Relaxed point defects in SnCa3Se4 (R-3m)

Each is one defect in a periodic cell, named by the atoms that it adds and removes. Nearby atoms may have rearranged, and its site needn't be the most stable one. Unless it was free, the lattice is the bulk crystal's, which may come from another functional.

One Se vacancy (Ca21Se27Sn7, charge +2), relaxed in r2SCAN+rVV10:
55
Lattice="-10.4814 -3.6309 0 -8.3851 7.2617 0 -2.0963 -1.2103 -13.8052" pbc="T T T"
Sn -14.727 -1.211 -13.785
Sn -16.744 2.384 -13.789
Sn -8.374 2.474 -13.784
Sn -10.494 -1.204 -13.681
Se -12.597 -2.421 -12.022
Se -8.387 -2.423 -12.016
Se -18.883 1.192 -12.023
Se -14.676 1.233 -12.027
Se -10.493 1.226 -12.019
Se -6.273 1.202 -12.028
Ca -10.51 -3.632 -10.316
Ca -16.774 0 -10.308
Ca -12.572 0.019 -10.311
Ca -8.38 -0.018 -10.315
Ca -4.194 0.148 -10.234
Ca -14.807 3.563 -10.234
Ca -10.354 3.553 -10.232
Se -6.256 -1.229 -8.674
Se -12.581 2.466 -8.673
Se -10.52 6.029 -8.678
Se -14.668 -1.168 -8.59
Se -10.483 -1.206 -8.62
Se -16.815 2.408 -8.592
Se -8.351 2.388 -8.586
Ca -12.569 -2.42 -6.906
Ca -8.402 -2.409 -6.906
Ca -14.678 1.229 -6.893
Ca -10.485 1.203 -6.904
Ca -6.273 1.199 -6.888
Ca -12.577 4.845 -6.915
Ca -8.402 4.834 -6.889
Se -10.49 -3.621 -5.202
Se -12.574 0.019 -5.208
Se -8.382 -0.001 -5.168
Se -4.195 -0.006 -5.201
Se -14.692 3.645 -5.212
Se -10.482 3.619 -5.205
Se -6.282 3.62 -5.198
Ca -10.505 -1.182 -3.518
Ca -6.296 -1.238 -3.517
Ca -16.77 2.409 -3.528
Ca -12.597 2.437 -3.525
Ca -8.353 2.428 -3.52
Ca -4.175 2.432 -3.524
Ca -10.483 6.047 -3.531
Se -14.675 1.214 -1.799
Se -2.091 1.233 -1.828
Se -12.604 4.827 -1.828
Se -8.36 4.826 -1.834
Se -8.565 -2.491 -1.702
Se -6.134 1.084 -1.692
Se -10.456 1.407 -1.697
Sn -4.184 -0.018 -0.079
Sn -0.04 -0.004 -0.095
Sn -10.48 3.66 -0.09

One Se vacancy (Ca21Se27Sn7, charge -2, atomic moments summing to 1 μB), relaxed in r2SCAN+rVV10:
55
Lattice="-10.4814 -3.6309 0 -8.3851 7.2617 0 -2.0963 -1.2103 -13.8052" pbc="T T T"
Sn -14.642 -1.112 -13.778
Sn -12.586 4.578 -12.308
Se -8.37 -2.5 -12.006
Se -12.596 -2.436 -12.016
Se -10.439 1.148 -12.018
Se -18.908 1.157 -12.006
Se -14.707 1.155 -12.014
Se -6.279 1.161 -12.015
Ca -10.503 -3.682 -10.374
Ca -16.781 -0.053 -10.372
Ca -8.376 -0.063 -10.376
Ca -12.575 -0.008 -10.392
Ca -4.2 -0.015 -10.337
Ca -14.729 3.511 -10.282
Ca -10.439 3.512 -10.289
Se -10.482 -1.262 -8.637
Se -6.284 -1.269 -8.625
Se -14.669 -1.249 -8.62
Se -16.803 2.359 -8.6
Se -12.579 2.351 -8.589
Se -8.371 2.354 -8.594
Se -10.485 5.999 -8.628
Ca -12.567 -2.455 -6.932
Ca -8.394 -2.46 -6.922
Ca -10.492 1.146 -6.919
Ca -14.676 1.159 -6.911
Ca -6.281 1.166 -6.922
Ca -12.582 4.798 -6.934
Ca -8.394 4.793 -6.913
Se -8.393 -0.027 -5.251
Se -14.663 3.593 -5.251
Se -10.489 -3.675 -5.235
Se -12.584 -0.042 -5.219
Se -4.172 -0.027 -5.247
Se -10.503 3.593 -5.241
Se -6.296 3.592 -5.234
Ca -10.462 -1.247 -3.501
Ca -6.267 -1.212 -3.537
Ca -16.751 2.402 -3.507
Ca -12.553 2.399 -3.46
Ca -8.446 2.426 -3.488
Ca -4.209 2.397 -3.506
Ca -10.483 5.983 -3.479
Se -8.297 -2.415 -1.903
Se -14.65 1.182 -1.854
Se -6.38 1.241 -1.906
Se -2.116 1.154 -1.863
Se -12.619 4.838 -1.861
Se -8.344 4.85 -1.863
Se -10.475 1.124 -1.831
Sn -4.075 -0.085 -0.089
Sn -8.42 0.032 -0.086
Sn -14.606 3.659 -0.065
Sn -8.501 7.163 -0.115
Sn -6.418 3.598 -0.011

One Se vacancy (Ca21Se27Sn7, charge +1, atomic moments summing to 0.4 μB), relaxed in r2SCAN+rVV10:
55
Lattice="-10.4814 -3.6309 0 -8.3851 7.2617 0 -2.0963 -1.2103 -13.8052" pbc="T T T"
Sn -14.69 -1.19 -13.793
Sn -10.497 -1.209 -13.77
Sn -16.789 2.404 -13.798
Sn -8.367 2.422 -13.795
Sn -12.576 2.541 -13.8
Se -12.601 -2.419 -12.016
Se -8.381 -2.423 -12.015
Se -18.877 1.205 -12.015
Se -14.672 1.224 -12.019
Se -10.493 1.229 -12.014
Se -6.281 1.208 -12.017
Ca -10.502 -3.627 -10.324
Ca -16.775 0 -10.315
Ca -12.573 0.01 -10.317
Ca -8.387 -0.011 -10.324
Ca -4.196 0.091 -10.278
Ca -14.752 3.591 -10.281
Ca -10.404 3.587 -10.277
Se -6.266 -1.224 -8.658
Se -12.581 2.456 -8.656
Se -10.511 6.037 -8.657
Se -14.672 -1.191 -8.601
Se -10.481 -1.208 -8.615
Se -16.787 2.418 -8.606
Se -8.375 2.406 -8.6
Ca -12.572 -2.418 -6.905
Ca -8.395 -2.413 -6.905
Ca -14.676 1.222 -6.894
Ca -10.487 1.204 -6.905
Ca -6.283 1.206 -6.898
Ca -12.58 4.844 -6.908
Ca -8.394 4.84 -6.897
Se -10.486 -3.622 -5.208
Se -12.578 0.01 -5.207
Se -8.385 -0.001 -5.19
Se -4.2 -0.002 -5.208
Se -14.683 3.642 -5.208
Se -10.48 3.621 -5.209
Se -6.288 3.626 -5.202
Ca -10.495 -1.185 -3.497
Ca -6.302 -1.225 -3.497
Ca -16.772 2.423 -3.515
Ca -12.583 2.431 -3.512
Ca -8.359 2.417 -3.499
Ca -4.186 2.424 -3.513
Ca -10.483 6.049 -3.535
Se -14.677 1.214 -1.813
Se -2.096 1.203 -1.812
Se -12.579 4.846 -1.814
Se -8.384 4.839 -1.817
Se -8.494 -2.463 -1.739
Se -6.194 1.142 -1.733
Se -10.46 1.326 -1.736
Sn -4.103 -0.069 -0.003
Sn -8.508 7.189 -0.011

One Se vacancy (Ca21Se27Sn7, charge -1, atomic moments summing to 1.6 μB), relaxed in r2SCAN+rVV10:
55
Lattice="-10.4814 -3.6309 0 -8.3851 7.2617 0 -2.0963 -1.2103 -13.8052" pbc="T T T"
Sn -12.576 4.482 -12.436
Se -12.585 -2.454 -12.033
Se -8.355 -2.472 -12.029
Se -6.288 1.144 -12.029
Se -18.913 1.183 -12.031
Se -14.711 1.169 -12.019
Se -10.442 1.162 -12.015
Ca -10.498 -3.664 -10.36
Ca -16.776 -0.053 -10.375
Ca -8.38 -0.054 -10.359
Ca -12.576 -0.007 -10.392
Ca -4.199 -0.017 -10.344
Ca -14.759 3.516 -10.275
Ca -10.404 3.515 -10.277
Se -14.67 -1.254 -8.64
Se -10.487 -1.253 -8.636
Se -6.272 -1.27 -8.641
Se -16.811 2.362 -8.608
Se -12.579 2.38 -8.627
Se -8.36 2.361 -8.598
Se -10.492 5.999 -8.649
Ca -12.573 -2.458 -6.931
Ca -8.396 -2.454 -6.92
Ca -14.68 1.163 -6.919
Ca -10.486 1.159 -6.919
Ca -6.277 1.161 -6.918
Ca -12.578 4.801 -6.925
Ca -8.399 4.794 -6.907
Se -10.492 -3.673 -5.236
Se -12.585 -0.025 -5.239
Se -8.387 -0.027 -5.234
Se -4.184 -0.035 -5.233
Se -14.672 3.594 -5.242
Se -10.49 3.591 -5.223
Se -6.292 3.582 -5.23
Ca -10.49 -1.233 -3.517
Ca -6.297 -1.242 -3.526
Ca -16.761 2.384 -3.517
Ca -12.555 2.412 -3.466
Ca -8.416 2.412 -3.476
Ca -4.184 2.4 -3.526
Ca -10.483 5.994 -3.475
Se -8.408 -2.459 -1.842
Se -10.472 1.141 -1.829
Se -14.647 1.18 -1.847
Se -6.292 1.19 -1.836
Se -2.109 1.17 -1.849
Se -8.335 4.846 -1.841
Se -12.641 4.858 -1.843
Sn -4.202 -0.06 -0.073
Sn -8.368 7.187 -0.114
Sn -12.551 0.072 -0.034
Sn -8.476 0.067 -0.038
Sn -14.556 3.616 -0.025
Sn -6.397 3.611 -0.005

One Se vacancy (Ca21Se27Sn7, charge -3, atomic moments summing to 0.5 μB), loosely relaxed in r2SCAN+rVV10:
55
Lattice="-10.4814 -3.6309 0 -8.3851 7.2617 0 -2.0963 -1.2103 -13.8052" pbc="T T T"
Sn -6.181 -1.346 -13.755
Sn -10.586 5.89 -13.773
Sn -12.585 4.606 -12.214
Se -8.428 -2.504 -11.993
Se -12.604 -2.425 -11.988
Se -14.712 1.139 -12.022
Se -10.425 1.129 -12.022
Se -18.85 1.155 -11.995
Se -6.277 1.163 -11.98
Ca -10.517 -3.687 -10.369
Ca -16.767 -0.056 -10.368
Ca -8.377 -0.064 -10.375
Ca -12.578 0.006 -10.406
Ca -4.2 -0.041 -10.351
Ca -14.746 3.525 -10.329
Ca -10.419 3.527 -10.335
Se -14.664 -1.251 -8.615
Se -10.487 -1.257 -8.632
Se -6.296 -1.264 -8.614
Se -16.802 2.366 -8.598
Se -12.577 2.355 -8.597
Se -8.37 2.357 -8.593
Se -10.478 6.003 -8.616
Ca -12.565 -2.453 -6.932
Ca -8.393 -2.455 -6.92
Ca -14.672 1.167 -6.918
Ca -10.495 1.157 -6.926
Ca -6.283 1.171 -6.921
Ca -12.586 4.8 -6.949
Ca -8.394 4.796 -6.916
Se -8.398 -0.02 -5.265
Se -4.168 -0.023 -5.26
Se -14.662 3.598 -5.261
Se -10.513 3.608 -5.254
Se -10.485 -3.674 -5.244
Se -12.583 -0.039 -5.229
Se -6.296 3.603 -5.242
Ca -10.458 -1.251 -3.49
Ca -6.245 -1.194 -3.535
Ca -16.755 2.415 -3.498
Ca -12.557 2.403 -3.466
Ca -8.472 2.44 -3.506
Ca -4.208 2.39 -3.494
Ca -10.48 6.006 -3.452
Se -6.432 1.276 -1.951
Se -8.255 -2.39 -1.947
Se -14.655 1.182 -1.863
Se -2.103 1.188 -1.9
Se -12.602 4.82 -1.877
Se -8.343 4.836 -1.867
Se -10.493 1.13 -1.845
Sn -8.408 0.008 -0.129
Sn -14.599 3.649 -0.09
Sn -12.541 0.035 -0.003
Sn -6.43 3.562 -0.047

One Sn vacancy (Ca21Se28Sn6, charge -2), relaxed in r2SCAN+rVV10:
55
Lattice="-10.4814 -3.6309 0 -8.3851 7.2617 0 -2.0963 -1.2103 -13.8052" pbc="T T T"
Sn -14.604 -1.29 -13.789
Sn -16.872 2.398 -13.787
Sn -12.538 2.524 -13.78
Se -12.589 -2.375 -12.002
Se -8.419 -2.427 -11.987
Se -18.831 1.186 -12.001
Se -14.682 1.214 -11.985
Se -10.478 1.242 -11.986
Se -6.271 1.184 -11.985
Se -12.605 4.818 -12.003
Ca -10.518 -3.648 -10.373
Ca -4.167 -0.023 -10.366
Ca -10.482 3.662 -10.362
Ca -16.77 -0.004 -10.336
Ca -12.583 0.005 -10.338
Ca -8.391 -0.004 -10.331
Ca -14.677 3.63 -10.341
Se -14.669 -1.219 -8.599
Se -10.479 -1.215 -8.605
Se -6.289 -1.207 -8.605
Se -16.781 2.422 -8.601
Se -12.575 2.428 -8.597
Se -8.391 2.417 -8.604
Se -10.48 6.053 -8.605
Ca -12.577 -2.418 -6.906
Ca -8.384 -2.425 -6.909
Ca -14.678 1.21 -6.907
Ca -10.482 1.211 -6.907
Ca -6.288 1.211 -6.907
Ca -12.58 4.847 -6.904
Ca -8.39 4.837 -6.907
Se -10.484 -3.632 -5.209
Se -12.574 0.003 -5.211
Se -8.391 -0.008 -5.216
Se -4.185 0 -5.211
Se -14.676 3.628 -5.208
Se -10.488 3.635 -5.207
Se -6.295 3.64 -5.214
Ca -6.287 -1.208 -3.473
Ca -12.575 2.423 -3.482
Ca -8.381 2.417 -3.477
Ca -4.194 2.426 -3.477
Ca -10.484 -1.241 -3.45
Ca -16.798 2.443 -3.446
Ca -10.446 6.07 -3.442
Se -8.359 -2.397 -1.811
Se -14.694 1.236 -1.828
Se -10.485 1.181 -1.828
Se -6.283 1.207 -1.828
Se -2.135 1.234 -1.811
Se -12.545 4.847 -1.827
Se -8.377 4.795 -1.81
Sn -8.427 -0.102 -0.032
Sn -4.092 0.024 -0.024
Sn -6.36 3.713 -0.025

One Sn vacancy (Ca21Se28Sn6, charge -1, atomic moments summing to 0.7 μB), relaxed in r2SCAN+rVV10:
55
Lattice="-10.4814 -3.6309 0 -8.3851 7.2617 0 -2.0963 -1.2103 -13.8052" pbc="T T T"
Sn -14.606 -1.285 -13.784
Sn -16.868 2.398 -13.783
Sn -12.541 2.524 -13.775
Se -12.583 -2.353 -12.026
Se -8.425 -2.426 -12
Se -18.819 1.187 -12.03
Se -14.684 1.22 -11.997
Se -6.265 1.177 -12.009
Se -10.481 1.257 -12.006
Se -12.613 4.818 -12.026
Ca -10.519 -3.648 -10.364
Ca -4.165 -0.017 -10.363
Ca -10.48 3.667 -10.358
Ca -16.772 -0.005 -10.329
Ca -12.583 0.008 -10.325
Ca -8.39 0.001 -10.322
Ca -14.676 3.634 -10.329
Se -14.67 -1.219 -8.603
Se -10.477 -1.214 -8.613
Se -6.289 -1.205 -8.613
Se -16.782 2.419 -8.608
Se -12.572 2.432 -8.604
Se -8.393 2.419 -8.611
Se -10.484 6.053 -8.618
Ca -12.573 -2.418 -6.906
Ca -8.384 -2.426 -6.91
Ca -14.676 1.212 -6.906
Ca -10.483 1.21 -6.906
Ca -6.289 1.21 -6.908
Ca -12.582 4.847 -6.902
Ca -8.391 4.839 -6.908
Se -10.482 -3.633 -5.194
Se -12.574 0.002 -5.202
Se -8.391 -0.011 -5.21
Se -4.182 0.002 -5.206
Se -14.676 3.626 -5.2
Se -10.487 3.636 -5.201
Se -6.296 3.64 -5.209
Ca -10.484 -1.246 -3.455
Ca -6.289 -1.213 -3.484
Ca -16.799 2.439 -3.45
Ca -12.575 2.421 -3.492
Ca -8.383 2.412 -3.488
Ca -4.193 2.426 -3.484
Ca -10.447 6.068 -3.448
Se -8.352 -2.397 -1.787
Se -14.699 1.243 -1.805
Se -10.485 1.164 -1.807
Se -6.281 1.201 -1.816
Se -2.145 1.235 -1.785
Se -12.541 4.846 -1.812
Se -8.382 4.774 -1.788
Sn -8.423 -0.103 -0.039
Sn -4.096 0.023 -0.03
Sn -6.359 3.706 -0.029

One interstitial Se atom (Ca21Se29Sn7, charge -2), loosely relaxed in r2SCAN+rVV10:
57
Lattice="-10.4814 -3.6309 0 -8.3851 7.2617 0 -2.0963 -1.2103 -13.8052" pbc="T T T"
Sn -10.511 6.038 -13.746
Se -12.588 -1.946 -12.257
Se -18.469 0.943 -12.257
Se -12.997 4.637 -12.288
Se -8.484 -2.416 -11.975
Se -6.254 1.12 -11.986
Se -14.672 1.219 -11.97
Se -10.429 1.299 -11.983
Se -10.478 6.05 -11.13
Ca -16.698 -0.073 -10.321
Ca -8.387 -0.002 -10.323
Ca -12.556 0.095 -10.315
Ca -14.757 3.614 -10.324
Ca -10.417 -3.585 -10.195
Ca -4.27 0.033 -10.209
Ca -10.448 3.553 -10.179
Se -14.63 -1.197 -8.568
Se -10.496 -1.173 -8.579
Se -6.312 -1.237 -8.576
Se -16.77 2.379 -8.575
Se -8.339 2.401 -8.567
Se -12.606 2.454 -8.568
Se -10.47 6.041 -8.111
Ca -8.397 -2.428 -6.895
Ca -14.675 1.211 -6.886
Ca -10.482 1.218 -6.884
Ca -6.273 1.203 -6.874
Ca -12.572 -2.398 -6.818
Ca -12.604 4.839 -6.813
Ca -8.357 4.82 -6.816
Se -10.442 -3.609 -5.166
Se -12.574 0.018 -5.205
Se -8.396 -0.021 -5.24
Se -4.214 0.025 -5.171
Se -14.708 3.619 -5.206
Se -10.48 3.592 -5.173
Se -6.274 3.635 -5.206
Ca -10.475 -1.242 -3.476
Ca -6.29 -1.22 -3.516
Ca -12.578 2.422 -3.526
Ca -8.398 2.403 -3.524
Ca -4.198 2.443 -3.502
Ca -16.803 2.452 -3.463
Ca -10.44 6.07 -3.499
Se -6.307 1.204 -2.013
Se -10.504 1.15 -1.917
Se -14.708 1.277 -1.92
Se -12.514 4.848 -1.929
Se -8.346 -2.379 -1.793
Se -2.148 1.237 -1.825
Se -8.377 4.775 -1.826
Sn -4.291 -0.061 -0.072
Sn -8.408 0.119 -0.052
Sn -6.182 3.581 -0.051
Sn -12.539 0.067 -0.03
Sn -14.648 3.578 -0.02
Sn -10.546 3.64 -0.036

One interstitial Se atom (Ca21Se29Sn7, charge -1, atomic moments summing to 0.6 μB), loosely relaxed in r2SCAN+rVV10:
57
Lattice="-10.4814 -3.6309 0 -8.3851 7.2617 0 -2.0963 -1.2103 -13.8052" pbc="T T T"
Sn -10.477 6.048 -13.655
Se -12.583 -2.074 -12.239
Se -18.581 1.021 -12.244
Se -12.882 4.681 -12.243
Se -8.377 -2.391 -12.038
Se -14.675 1.209 -11.993
Se -10.461 1.196 -12.04
Se -6.323 1.203 -12.044
Se -10.476 6.057 -10.689
Ca -10.293 -3.507 -10.303
Ca -16.741 -0.026 -10.333
Ca -12.582 0.04 -10.327
Ca -8.385 0.003 -10.341
Ca -4.394 0.101 -10.301
Ca -10.476 3.412 -10.282
Ca -14.707 3.612 -10.333
Se -14.661 -1.196 -8.588
Se -10.491 -1.178 -8.599
Se -6.317 -1.232 -8.593
Se -16.766 2.403 -8.597
Se -12.602 2.426 -8.581
Se -8.354 2.404 -8.588
Se -10.49 6.036 -8.045
Ca -8.404 -2.42 -6.892
Ca -14.681 1.207 -6.889
Ca -10.475 1.222 -6.886
Ca -6.277 1.198 -6.879
Ca -12.58 -2.349 -6.823
Ca -12.656 4.806 -6.812
Ca -8.314 4.799 -6.823
Se -10.452 -3.614 -5.187
Se -12.572 0.03 -5.196
Se -8.391 -0.006 -5.227
Se -4.215 0.013 -5.173
Se -14.723 3.613 -5.194
Se -10.476 3.603 -5.177
Se -6.26 3.618 -5.189
Ca -10.463 -1.236 -3.496
Ca -6.312 -1.223 -3.505
Ca -16.806 2.436 -3.479
Ca -12.576 2.429 -3.522
Ca -8.389 2.432 -3.505
Ca -4.166 2.417 -3.489
Ca -10.451 6.073 -3.522
Se -6.293 1.206 -1.973
Se -10.489 1.165 -1.907
Se -14.7 1.253 -1.907
Se -12.532 4.859 -1.911
Se -8.398 -2.436 -1.777
Se -2.055 1.204 -1.796
Se -8.398 4.866 -1.794
Sn -4.235 -0.044 -0.094
Sn -12.519 0.052 -0.055
Sn -8.407 0.081 -0.08
Sn -14.655 3.566 -0.054
Sn -6.22 3.612 -0.08
Sn -10.554 3.658 -0.055

One interstitial Ca atom (Ca22Se28Sn7, charge +2), relaxed in r2SCAN+rVV10:
57
Lattice="-10.4814 -3.6309 0 -8.3851 7.2617 0 -2.0963 -1.2103 -13.8052" pbc="T T T"
Sn -10.397 -1.359 -13.692
Sn -2.27 -1.217 -13.69
Sn -14.595 -1.059 -13.69
Ca -14.666 3.648 -13.21
Se -10.472 1.165 -12.056
Se -6.268 1.249 -12.057
Se -12.59 -2.421 -12.012
Se -18.908 1.219 -12.049
Se -14.669 1.169 -11.855
Se -8.428 -2.407 -11.846
Se -12.549 4.872 -11.83
Ca -10.5 -3.629 -10.239
Ca -16.786 0.027 -10.249
Ca -12.578 -0.011 -10.239
Ca -8.367 -0.005 -10.248
Ca -4.193 0.008 -10.232
Ca -10.496 3.608 -10.25
Ca -14.677 3.629 -9.994
Se -14.687 -1.207 -8.595
Se -10.481 -1.201 -8.589
Se -8.385 2.417 -8.618
Se -10.479 6.044 -8.59
Se -6.292 -1.176 -8.539
Se -16.811 2.407 -8.546
Se -12.545 2.398 -8.541
Ca -12.586 -2.422 -6.907
Ca -8.408 -2.413 -6.872
Ca -14.675 1.19 -6.881
Ca -10.462 1.202 -6.888
Ca -6.291 1.226 -6.893
Ca -8.41 4.835 -6.893
Ca -12.56 4.851 -6.862
Se -10.5 -3.623 -5.186
Se -12.568 -0.011 -5.19
Se -8.39 -0.002 -5.179
Se -4.2 0.026 -5.21
Se -14.692 3.616 -5.223
Se -10.461 3.618 -5.205
Se -6.297 3.631 -5.213
Ca -6.299 -1.22 -3.553
Ca -16.78 2.408 -3.587
Ca -12.566 2.406 -3.56
Ca -8.366 2.427 -3.574
Ca -4.204 2.435 -3.579
Ca -10.484 -1.213 -3.546
Ca -10.488 6.068 -3.545
Se -12.584 4.823 -2.099
Se -8.449 -2.493 -1.801
Se -14.724 1.215 -1.807
Se -10.384 1.184 -1.793
Se -6.262 1.253 -1.799
Se -2.129 1.303 -1.791
Se -8.365 4.8 -1.805
Sn -4.187 0.505 -0.193
Sn -15.1 3.402 -0.208
Sn -10.071 3.361 -0.205
Sn -6.294 3.64 -0.006

One interstitial Ca atom (Ca22Se28Sn7, charge +1, atomic moments summing to 0.5 μB), relaxed in r2SCAN+rVV10:
57
Lattice="-10.4814 -3.6309 0 -8.3851 7.2617 0 -2.0963 -1.2103 -13.8052" pbc="T T T"
Sn -10.414 -1.35 -13.735
Sn -2.249 -1.26 -13.716
Sn -14.651 -1.104 -13.66
Ca -14.653 3.954 -13.298
Se -18.873 1.196 -12.056
Se -10.468 1.16 -12.051
Se -12.613 -2.424 -12.004
Se -14.666 1.267 -11.932
Se -8.464 -2.405 -11.817
Se -12.493 4.855 -11.79
Se -6.224 1.324 -11.732
Ca -12.589 -0.003 -10.273
Ca -10.521 -3.641 -10.246
Ca -8.367 0 -10.22
Ca -4.173 -0.002 -10.188
Ca -16.759 0.081 -10.208
Ca -10.46 3.589 -10.248
Ca -14.672 3.63 -10.035
Se -14.656 -1.19 -8.561
Se -10.501 -1.207 -8.59
Se -12.552 2.39 -8.551
Se -8.383 2.425 -8.576
Se -10.465 6.023 -8.564
Se -6.292 -1.201 -8.519
Se -16.803 2.43 -8.533
Ca -12.58 -2.436 -6.897
Ca -8.415 -2.417 -6.878
Ca -14.674 1.184 -6.872
Ca -10.478 1.186 -6.897
Ca -6.282 1.218 -6.889
Ca -12.572 4.835 -6.866
Ca -8.397 4.827 -6.881
Se -10.491 -3.639 -5.197
Se -12.58 -0.041 -5.19
Se -8.404 -0.013 -5.217
Se -4.195 0.007 -5.214
Se -14.702 3.589 -5.236
Se -10.481 3.606 -5.233
Se -6.295 3.616 -5.203
Ca -6.306 -1.266 -3.58
Ca -16.79 2.398 -3.573
Ca -12.575 2.361 -3.581
Ca -8.424 2.421 -3.593
Ca -10.463 -1.216 -3.547
Ca -4.219 2.395 -3.539
Ca -10.476 6.039 -3.542
Se -12.575 4.746 -2.147
Se -6.46 1.137 -1.966
Se -2.027 1.236 -1.87
Se -8.436 -2.505 -1.806
Se -14.722 1.231 -1.813
Se -10.447 1.179 -1.763
Se -8.342 4.779 -1.798
Sn -4.244 0.887 -0.242
Sn -15.026 3.424 -0.161
Sn -10.116 3.38 -0.163
Sn -6.168 3.509 -0.046

One interstitial Sn atom (Ca21Se28Sn8, charge +4), loosely relaxed in r2SCAN+rVV10:
57
Lattice="-10.4814 -3.6309 0 -8.3851 7.2617 0 -2.0963 -1.2103 -13.8052" pbc="T T T"
Sn -10.462 -1.331 -13.79
Sn -2.217 -1.175 -13.779
Sn -14.576 -1.123 -13.783
Sn -8.389 2.419 -13.8
Sn -14.721 3.628 -13.172
Se -10.445 1.147 -12.053
Se -18.939 1.216 -12.059
Se -6.275 1.259 -12.051
Se -12.589 -2.411 -12.04
Se -12.661 4.773 -11.955
Se -8.315 -2.472 -11.893
Se -14.676 1.323 -11.899
Ca -4.212 0.021 -10.255
Ca -10.512 -3.661 -10.237
Ca -16.819 0.048 -10.236
Ca -12.54 -0.006 -10.241
Ca -8.323 0.008 -10.228
Ca -10.511 3.562 -10.239
Ca -14.678 3.629 -9.915
Se -14.684 -1.183 -8.648
Se -10.451 -1.22 -8.63
Se -8.389 2.419 -8.613
Se -10.512 6.023 -8.643
Se -6.269 -1.164 -8.533
Se -16.826 2.408 -8.532
Se -12.538 2.386 -8.531
Ca -12.591 -2.429 -6.932
Ca -8.393 -2.407 -6.865
Ca -14.678 1.193 -6.875
Ca -10.457 1.196 -6.879
Ca -6.277 1.235 -6.89
Ca -8.433 4.831 -6.89
Ca -12.555 4.85 -6.845
Se -10.5 -3.622 -5.199
Se -12.572 -0.017 -5.2
Se -8.377 0.01 -5.179
Se -4.188 0.003 -5.167
Se -14.663 3.633 -5.167
Se -6.304 3.634 -5.218
Se -10.49 3.633 -5.15
Ca -10.478 -1.208 -3.597
Ca -16.777 2.4 -3.61
Ca -12.568 2.365 -3.551
Ca -8.364 2.442 -3.587
Ca -4.217 2.44 -3.605
Ca -6.323 -1.193 -3.548
Ca -10.442 6.093 -3.542
Se -12.563 4.834 -1.918
Se -8.465 -2.502 -1.793
Se -14.711 1.212 -1.8
Se -10.365 1.16 -1.779
Se -6.272 1.25 -1.796
Se -2.124 1.346 -1.771
Se -8.364 4.825 -1.788
Sn -4.208 0.546 -0.183
Sn -15.155 3.347 -0.189
Sn -10.017 3.364 -0.176

One interstitial Sn atom (Ca21Se28Sn8, charge +2), relaxed in r2SCAN+rVV10:
57
Lattice="-10.4814 -3.6309 0 -8.3851 7.2617 0 -2.0963 -1.2103 -13.8052" pbc="T T T"
Sn -10.428 -1.334 -13.677
Sn -2.236 -1.2 -13.677
Sn -14.591 -1.089 -13.68
Sn -14.716 3.608 -13.331
Se -18.902 1.232 -12.054
Se -12.6 -2.412 -11.999
Se -10.485 1.203 -12.043
Se -6.309 1.201 -12.041
Se -12.44 4.907 -11.88
Se -8.537 -2.357 -11.846
Se -14.647 1.053 -11.828
Ca -10.521 -3.631 -10.222
Ca -16.785 -0.004 -10.245
Ca -12.561 -0.028 -10.212
Ca -8.384 -0.001 -10.229
Ca -4.188 0.007 -10.23
Ca -10.486 3.611 -10.223
Ca -14.675 3.622 -10.13
Se -14.686 -1.216 -8.583
Se -10.48 -1.203 -8.562
Se -6.289 -1.2 -8.57
Se -16.792 2.41 -8.583
Se -12.564 2.409 -8.562
Se -8.384 2.416 -8.603
Se -10.48 6.045 -8.57
Ca -12.586 -2.42 -6.896
Ca -8.39 -2.421 -6.889
Ca -14.683 1.194 -6.891
Ca -10.474 1.209 -6.885
Ca -6.288 1.22 -6.895
Ca -12.569 4.847 -6.867
Ca -8.389 4.842 -6.894
Se -10.472 -3.61 -5.188
Se -12.57 -0.014 -5.188
Se -8.399 0.004 -5.185
Se -4.199 0.034 -5.217
Se -14.693 3.614 -5.225
Se -10.454 3.622 -5.218
Se -6.298 3.632 -5.2
Ca -6.309 -1.198 -3.582
Ca -16.773 2.416 -3.569
Ca -12.565 2.395 -3.581
Ca -8.377 2.427 -3.561
Ca -4.203 2.438 -3.569
Ca -10.451 6.083 -3.581
Ca -10.478 -1.203 -3.526
Se -12.565 4.85 -2.212
Se -8.374 -2.461 -1.798
Se -14.713 1.241 -1.794
Se -10.439 1.227 -1.78
Se -6.249 1.24 -1.779
Se -2.137 1.264 -1.793
Se -8.386 4.802 -1.783
Sn -4.175 0.448 -0.177
Sn -15.093 3.4 -0.169
Sn -10.106 3.402 -0.161
Sn -6.301 3.624 -0.003
